Relaxed structures: P6/mmm NdGa2(10-11) on P63/mmc Ti2AlN(0001)

4 cells of NdGa2(10-11) on 12 of Ti2AlN(0001), with [2-1-1-3] along [11-20]; the film is strained by −1.2% and −2.5% in the plane and +1.5% along its normal. The learned potential PET-MAD placed the film on the substrate, for up to three pairs of terminations. DFT then relaxed up to 6 Å on each side of the interface, with the rest of the substrate held and the rest of the film rigid, and the same atoms of each slab alone.

The interface (24 Al, 40 Ga, 24 N, 20 Nd and 48 Ti atoms), relaxed in r2SCAN+rVV10:
156
Lattice="-5.9503 0 0 0 -15.4592 0 0 0 40.32" pbc="T T F"
Al -5.949 -13.744 7.249
Al -2.974 -13.744 7.249
Al -4.462 -11.168 7.249
Al -1.486 -11.168 7.249
Al -5.949 -8.591 7.249
Al -2.974 -8.591 7.249
Al -4.462 -6.015 7.249
Al -1.486 -6.015 7.249
Al -5.949 -3.438 7.249
Al -2.974 -3.438 7.249
Al -4.462 -0.862 7.249
Al -1.486 -0.862 7.249
Ti -4.463 -14.601 9.477
Ti -1.488 -14.601 9.477
Ti -2.975 -12.025 9.477
Ti 0 -12.025 9.477
Ti -4.463 -9.448 9.477
Ti -1.488 -9.448 9.477
Ti -2.975 -6.872 9.477
Ti 0 -6.872 9.477
Ti -4.463 -4.295 9.477
Ti -1.488 -4.295 9.477
Ti -2.975 -1.719 9.477
Ti 0 -1.719 9.477
N -4.464 -12.882 10.649
N -1.489 -12.882 10.649
N -2.976 -10.305 10.649
N -0.001 -10.305 10.649
N -4.464 -7.729 10.649
N -1.489 -7.729 10.649
N -2.976 -5.152 10.649
N -0.001 -5.152 10.649
N -4.464 -2.576 10.649
N -1.489 -2.576 10.649
N -2.976 0.001 10.649
N -0.001 0.001 10.649
Ti -2.976 -13.741 11.81
Ti -0.001 -13.741 11.81
Ti -4.464 -11.165 11.81
Ti -1.489 -11.165 11.81
Ti -2.976 -8.588 11.81
Ti -0.001 -8.588 11.81
Ti -4.464 -6.012 11.81
Ti -1.489 -6.012 11.81
Ti -2.976 -3.435 11.81
Ti -0.001 -3.435 11.81
Ti -4.464 -0.859 11.81
Ti -1.489 -0.859 11.81
Al -4.463 -14.6 14.016
Al -1.488 -14.6 14.016
Al -2.975 -12.024 14.016
Al 0 -12.024 14.016
Al -4.463 -9.447 14.016
Al -1.488 -9.447 14.016
Al -2.975 -6.871 14.016
Al 0 -6.871 14.016
Al -4.463 -4.294 14.016
Al -1.488 -4.294 14.016
Al -2.975 -1.718 14.016
Al 0 -1.718 14.016
Ti -5.918 -13.733 16.221
Ti -2.947 -13.742 16.208
Ti -3.011 -3.446 16.246
Ti -4.473 -0.885 16.239
Ti -4.44 -11.163 16.275
Ti -1.457 -11.152 16.273
Ti -2.989 -8.6 16.281
Ti -0.017 -8.605 16.277
Ti -4.5 -6.028 16.26
Ti -1.532 -6.033 16.259
Ti -0.028 -3.429 16.276
Ti -1.461 -0.879 16.254
N -2.938 -15.458 17.357
N -4.416 -12.886 17.397
N -1.433 -12.883 17.365
N -4.502 -7.751 17.429
N -1.526 -7.738 17.446
N -3.047 -5.181 17.416
N -0.051 -5.144 17.422
N -4.508 -2.577 17.437
N -1.503 -2.574 17.447
N -5.925 -0.015 17.398
N -5.941 -10.319 17.456
N -2.953 -10.321 17.462
Ti -4.409 -14.629 18.452
Ti -1.418 -14.577 18.499
Ti -2.884 -12.071 18.542
Ti -0.069 -6.847 18.542
Ti -1.593 -4.311 18.514
Ti -3.004 -1.693 18.502
Ti -5.902 -12.078 18.613
Ti -4.464 -9.49 18.61
Ti -1.491 -9.425 18.627
Ti -3.069 -6.883 18.638
Ti -4.515 -4.281 18.574
Ti -0.037 -1.714 18.748
Ga -5.239 -8.034 20.737
Ga -0.322 -3.864 20.675
Ga -2.018 -0.316 20.691
Ga -3.928 -11.657 20.839
Ga -1.818 -13.244 20.875
Ga -4.555 -5.666 20.944
Ga -3.17 -9.254 21.108
Nd -4.88 -14.491 21.328
Nd -3.308 -2.891 21.398
Nd -0.548 -10.569 21.472
Nd -1.703 -6.543 21.482
Ga -0.356 -1.734 21.773
Ga -0.666 -12.869 23.465
Ga -2.117 -8.958 23.527
Ga -3.595 -5.147 23.484
Ga -4.963 -1.215 23.671
Nd -3.545 -11.719 23.977
Nd -4.993 -7.844 23.953
Nd -0.533 -3.968 24.021
Nd -2.009 -0.147 23.979
Ga -5.044 -14.431 24.499
Ga -0.622 -10.65 24.545
Ga -2.067 -6.748 24.532
Ga -3.521 -2.937 24.525
Ga -3.498 -13.924 26.29
Ga -4.986 -10.059 26.29
Ga -0.523 -6.194 26.29
Ga -2.01 -2.329 26.29
Nd -0.594 -12.843 26.83
Nd -2.082 -8.978 26.83
Nd -3.569 -5.113 26.83
Nd -5.057 -1.248 26.83
Ga -3.632 -11.761 27.359
Ga -5.12 -7.896 27.359
Ga -0.657 -4.032 27.359
Ga -2.145 -0.167 27.359
Ga -0.577 -15.04 29.188
Ga -2.065 -11.175 29.188
Ga -3.552 -7.311 29.188
Ga -5.04 -3.446 29.188
Nd -3.631 -13.974 29.646
Nd -5.118 -10.109 29.646
Nd -0.656 -6.245 29.646
Nd -2.143 -2.38 29.646
Ga -0.757 -12.896 30.361
Ga -2.244 -9.031 30.361
Ga -3.732 -5.166 30.361
Ga -5.22 -1.301 30.361
Ga -4.96 -12.259 32.049
Ga -0.498 -8.394 32.049
Ga -1.985 -4.53 32.049
Ga -3.473 -0.665 32.049
Nd -0.544 -15.019 32.678
Nd -2.032 -11.154 32.678
Nd -3.52 -7.289 32.678
Nd -5.007 -3.425 32.678
Ga -3.316 -13.852 32.93
Ga -4.803 -9.987 32.93
Ga -0.34 -6.122 32.93
Ga -1.828 -2.257 32.93

The strained slab of P6/mmm NdGa2(10-11) alone (40 Ga and 20 Nd atoms), relaxed in r2SCAN+rVV10:
60
Lattice="-5.9503 0 0 0 -15.4592 0 0 0 25.6" pbc="T T F"
Ga -3.887 -11.885 6.83
Ga -5.374 -8.02 6.83
Ga -0.912 -4.155 6.83
Ga -2.399 -0.29 6.83
Nd -5.149 -14.571 7.164
Nd -0.686 -10.706 7.164
Nd -2.174 -6.842 7.164
Nd -3.661 -2.977 7.164
Ga -2.196 -13.461 7.64
Ga -3.683 -9.596 7.64
Ga -5.171 -5.732 7.641
Ga -0.709 -1.867 7.641
Ga -0.593 -12.877 9.44
Ga -2.081 -9.012 9.44
Ga -3.568 -5.147 9.44
Ga -5.056 -1.283 9.44
Nd -3.61 -11.786 10.016
Nd -5.098 -7.922 10.017
Nd -0.635 -4.057 10.017
Nd -2.123 -0.192 10.017
Ga -5.18 -14.574 10.507
Ga -0.717 -10.709 10.507
Ga -2.204 -6.845 10.507
Ga -3.692 -2.98 10.507
Ga -3.602 -13.993 12.263
Ga -5.089 -10.128 12.263
Ga -0.627 -6.264 12.263
Ga -2.114 -2.399 12.263
Nd -0.698 -12.912 12.803
Nd -2.185 -9.047 12.803
Nd -3.673 -5.183 12.803
Nd -5.16 -1.318 12.803
Ga -3.736 -11.831 13.332
Ga -5.223 -7.966 13.332
Ga -0.761 -4.101 13.332
Ga -2.248 -0.236 13.332
Ga -0.681 -15.11 15.161
Ga -2.168 -11.245 15.161
Ga -3.656 -7.38 15.161
Ga -5.143 -3.515 15.161
Nd -3.734 -14.044 15.619
Nd -5.222 -10.179 15.619
Nd -0.759 -6.314 15.619
Nd -2.247 -2.449 15.619
Ga -0.861 -12.965 16.334
Ga -2.348 -9.1 16.334
Ga -3.836 -5.236 16.334
Ga -5.323 -1.371 16.334
Ga -5.064 -12.329 18.022
Ga -0.601 -8.464 18.022
Ga -2.089 -4.599 18.022
Ga -3.577 -0.734 18.022
Nd -0.648 -15.088 18.651
Nd -2.136 -11.223 18.651
Nd -3.623 -7.359 18.651
Nd -5.111 -3.494 18.651
Ga -3.419 -13.921 18.903
Ga -4.907 -10.056 18.903
Ga -0.444 -6.191 18.903
Ga -1.932 -2.327 18.903

The interface (24 Al, 40 Ga, 24 N, 20 Nd and 48 Ti atoms), relaxed in r2SCAN+rVV10:
156
Lattice="-5.9503 0 0 0 -15.4592 0 0 0 40.32" pbc="T T F"
Ti -5.95 -13.745 7.237
Ti -2.974 -13.745 7.237
Ti -4.462 -11.169 7.237
Ti -1.487 -11.169 7.237
Ti -5.95 -8.592 7.237
Ti -2.974 -8.592 7.237
Ti -4.462 -6.016 7.237
Ti -1.487 -6.016 7.237
Ti -5.95 -3.439 7.237
Ti -2.974 -3.439 7.237
Ti -4.462 -0.863 7.237
Ti -1.487 -0.863 7.237
N -4.463 -12.882 8.394
N -1.488 -12.882 8.394
N -2.975 -10.305 8.394
N 0 -10.305 8.394
N -4.463 -7.729 8.394
N -1.488 -7.729 8.394
N -2.975 -5.152 8.394
N 0 -5.152 8.394
N -4.463 -2.576 8.394
N -1.488 -2.576 8.394
N -2.975 0.001 8.394
N 0 0.001 8.394
Ti -4.461 -14.602 9.547
Ti -1.486 -14.602 9.547
Ti -5.949 -12.025 9.547
Ti -2.974 -12.025 9.547
Ti -4.461 -9.449 9.547
Ti -1.486 -9.449 9.547
Ti -5.949 -6.872 9.547
Ti -2.974 -6.872 9.547
Ti -4.461 -4.296 9.547
Ti -1.486 -4.296 9.547
Ti -5.949 -1.719 9.547
Ti -2.974 -1.719 9.547
Al -2.975 -13.741 11.768
Al 0 -13.741 11.768
Al -4.463 -11.165 11.768
Al -1.488 -11.165 11.768
Al -2.975 -8.588 11.768
Al 0 -8.588 11.768
Al -4.463 -6.012 11.768
Al -1.488 -6.012 11.768
Al -2.975 -3.435 11.768
Al 0 -3.435 11.768
Al -4.463 -0.859 11.768
Al -1.488 -0.859 11.768
Ti -4.491 -14.601 13.991
Ti -1.511 -14.602 13.993
Ti -2.995 -12.016 13.995
Ti -0.028 -12.016 13.993
Ti -1.486 -9.45 14.002
Ti -4.457 -9.448 13.995
Ti -5.927 -6.868 13.992
Ti -2.944 -6.866 13.993
Ti -4.439 -4.286 14.001
Ti -1.466 -4.291 13.999
Ti -2.98 -1.726 14.007
Ti -0.004 -1.719 14.003
N -0.035 -15.452 15.169
N -4.501 -12.882 15.152
N -1.531 -12.866 15.163
N -2.985 -10.308 15.166
N -0.014 -10.319 15.172
N -4.426 -7.735 15.156
N -1.452 -7.72 15.167
N -5.913 -5.147 15.163
N -2.932 -5.142 15.17
N -4.455 -2.587 15.18
N -1.476 -2.58 15.174
N -3.008 -0.009 15.153
Ti -3.033 -13.744 16.291
Ti -0.061 -13.72 16.319
Ti -4.491 -11.185 16.336
Ti -5.904 -8.605 16.301
Ti -2.935 -8.581 16.335
Ti -4.406 -6.019 16.293
Ti -1.43 -5.993 16.338
Ti -4.512 -0.856 16.322
Ti -1.516 -0.867 16.34
Ti -1.531 -11.156 16.383
Ti -5.929 -3.442 16.36
Ti -2.932 -3.439 16.373
Al -5.75 -6.898 18.445
Al -4.668 -14.583 18.489
Al -1.694 -14.639 18.49
Al -4.136 -9.572 18.528
Al -4.389 -4.398 18.497
Al -3.095 -12.215 18.573
Al -0.04 -11.882 18.637
Al -1.263 -9.296 18.618
Al -2.805 -6.915 18.552
Al -3.213 -1.652 18.556
Al -0.195 -1.721 18.591
Al -1.387 -4.326 18.788
Ga -0.589 -13.663 20.578
Ga -3.947 -5.856 20.648
Ga -5.428 -9.7 20.715
Ga -2.085 -2.006 20.749
Nd -3.45 -14.705 21.279
Nd -2.136 -10.92 21.258
Nd -0.864 -7.001 21.287
Nd -5.092 -3.132 21.272
Ga -5.111 -11.974 21.639
Ga -3.803 -8.115 21.65
Ga -2.134 -4.29 21.584
Ga -0.565 -0.368 21.714
Ga -3.63 -12.521 23.524
Ga -2.247 -8.656 23.503
Ga -0.682 -4.793 23.522
Ga -5.027 -0.951 23.5
Nd -5.204 -9.786 23.93
Nd -3.692 -5.88 23.95
Nd -0.648 -13.618 23.953
Nd -2.131 -2.026 23.955
Ga -3.659 -14.714 24.503
Ga -2.213 -10.853 24.505
Ga -0.721 -7.011 24.479
Ga -5.167 -3.131 24.503
Ga -2.124 -15.296 26.258
Ga -0.636 -11.431 26.258
Ga -5.099 -7.567 26.258
Ga -3.611 -3.702 26.258
Nd -3.683 -12.512 26.798
Nd -2.195 -8.647 26.798
Nd -0.707 -4.783 26.798
Nd -5.17 -0.918 26.798
Ga -0.771 -13.594 27.327
Ga -5.233 -9.729 27.327
Ga -3.746 -5.864 27.327
Ga -2.258 -1.999 27.327
Ga -5.153 -14.18 29.156
Ga -3.666 -10.315 29.156
Ga -2.178 -6.45 29.156
Ga -0.69 -2.585 29.156
Nd -2.256 -15.246 29.614
Nd -0.769 -11.381 29.614
Nd -5.231 -7.516 29.614
Nd -3.744 -3.651 29.614
Ga -3.845 -12.459 30.329
Ga -2.358 -8.595 30.329
Ga -0.87 -4.73 30.329
Ga -5.333 -0.865 30.329
Ga -2.099 -13.096 32.017
Ga -0.611 -9.231 32.017
Ga -5.074 -5.366 32.017
Ga -3.586 -1.502 32.017
Nd -5.12 -14.201 32.646
Nd -3.633 -10.336 32.646
Nd -2.145 -6.471 32.646
Nd -0.658 -2.607 32.646
Ga -1.941 -15.368 32.898
Ga -0.454 -11.504 32.898
Ga -4.916 -7.639 32.898
Ga -3.429 -3.774 32.898
